Relaxed surfaces of LiSr2ReN4 (P21/m)

Miller indices refer to the conventional cell with roughly a = 6.2 Å, b = 5.9 Å, c = 6.9 Å, beta = 106.4°. A slab's termination, or an adsorbate's site, needn't be the most stable one. Unless it was free, the lattice is the bulk crystal's, which may come from another functional.

A (10-1) slab (4 Li, 16 N, 4 Re and 8 Sr atoms), relaxed in r2SCAN+rVV10:
32
Lattice="5.8217 0 0 0 7.7958 0 0 0 24.548" pbc="T T F"
Li 4.366 2.174 7.994
Sr 4.366 6.707 8.048
N 4.366 4.151 8.332
N 2.918 1.032 8.533
N 5.815 1.032 8.533
Sr 1.455 3.44 8.631
N 1.455 6.238 8.744
Re 1.455 0.198 9.189
Re 4.366 4.311 10.143
N 4.366 6.073 10.617
Sr 4.366 0.962 10.817
N 2.93 3.464 10.839
N 5.803 3.464 10.839
N 1.455 0.371 11.031
Sr 1.455 5.58 11.315
Li 1.455 2.463 11.67
Li 4.366 6.505 12.878
Sr 4.366 3.387 13.233
N 4.366 0.8 13.517
Sr 1.455 0.209 13.731
N 0.019 5.503 13.709
N 2.892 5.503 13.709
N 1.455 2.894 13.931
Re 1.455 4.656 14.405
Re 4.366 0.974 15.359
N 4.366 2.73 15.804
Sr 4.366 5.528 15.917
N 0.007 0.139 16.015
N 2.904 0.139 16.015
N 1.455 4.816 16.216
Sr 1.455 2.26 16.5
Li 1.455 6.794 16.554

A (101) slab (6 Li, 24 N, 6 Re and 12 Sr atoms), relaxed in r2SCAN+rVV10:
48
Lattice="5.8217 0 0 0 10.4249 0 0 0 27.0402" pbc="T T F"
Li 4.366 0.672 7.871
N 4.366 9.06 7.892
Sr 1.455 9.776 8.418
N 2.912 1.608 8.805
N 5.821 1.608 8.805
Sr 4.366 3.866 9.168
N 4.366 6.403 9.538
Re 4.366 8.243 9.494
Re 1.455 2.212 9.695
N 1.455 4.029 9.837
Sr 1.455 6.63 10.321
N 2.915 8.865 10.406
N 5.817 8.865 10.406
Sr 4.366 0.807 10.79
N 1.455 1.461 11.363
Li 1.455 9.63 11.514
Li 4.366 5.668 11.564
N 4.366 3.325 11.795
Sr 1.455 3.937 12.395
N 0.032 6.359 12.649
N 2.879 6.359 12.649
Sr 4.366 8.57 12.916
N 4.366 0.754 13.417
Re 4.366 2.587 13.456
Re 1.455 6.961 13.584
N 1.455 8.795 13.623
Sr 1.455 0.978 14.124
N 2.943 3.189 14.392
N 5.79 3.189 14.392
Sr 4.366 5.611 14.645
N 1.455 6.224 15.245
Li 1.455 3.881 15.476
Li 4.366 10.344 15.527
N 4.366 8.088 15.677
Sr 1.455 8.742 16.25
N 0.005 0.684 16.634
N 2.906 0.684 16.634
Sr 4.366 2.919 16.719
N 4.366 5.519 17.204
Re 4.366 7.336 17.345
Re 1.455 1.306 17.546
N 1.455 3.145 17.502
Sr 1.455 5.683 17.872
N 0.001 7.941 18.235
N 2.91 7.941 18.235
Sr 4.366 10.198 18.622
N 1.455 0.489 19.148
Li 1.455 8.877 19.169

A (10-1) slab (6 Li, 24 N, 6 Re and 12 Sr atoms), relaxed in r2SCAN+rVV10 with the first 20 atoms held:
48
Lattice="5.8217 0 0 0 7.7958 0 0 0 29.7275" pbc="T T F"
Sr 1.455 5.532 11.335
Li 1.455 2.456 11.669
Li 4.366 6.511 12.879
Sr 4.366 3.436 13.213
N 4.366 0.824 13.455
N 0.028 5.517 13.73
N 2.883 5.517 13.73
Sr 1.455 0.173 13.756
N 1.455 2.93 13.919
Re 1.455 4.671 14.441
Re 4.366 0.984 15.286
N 4.366 2.726 15.809
N 2.938 0.139 15.997
N 5.794 0.139 15.997
Sr 4.366 5.483 15.972
N 1.455 4.831 16.272
Sr 1.455 2.219 16.515
Li 1.455 6.94 16.848
Li 4.366 3.199 18.059
Sr 4.366 0.124 18.392
Li 4.366 2.143 7.988
Sr 4.366 6.688 8.045
N 4.366 4.127 8.321
N 2.916 1.004 8.539
N 5.816 1.004 8.539
Sr 1.455 3.411 8.626
N 1.455 6.207 8.753
Re 1.455 0.166 9.2
Re 4.366 4.291 10.131
N 4.366 6.048 10.617
Sr 4.366 0.953 10.804
N 2.93 3.445 10.831
N 5.802 3.445 10.831
N 1.455 0.342 11.041
N 4.366 5.314 18.686
N 0.02 2.211 18.896
N 2.891 2.211 18.896
Sr 1.455 4.703 18.923
N 1.455 7.403 19.11
Re 1.455 1.364 19.596
Re 4.366 5.489 20.528
N 4.366 7.244 20.975
Sr 4.366 2.245 21.101
N 0.005 4.651 21.189
N 2.906 4.651 21.189
N 1.455 1.528 21.406
Li 1.455 3.512 21.74
Sr 1.455 6.763 21.683
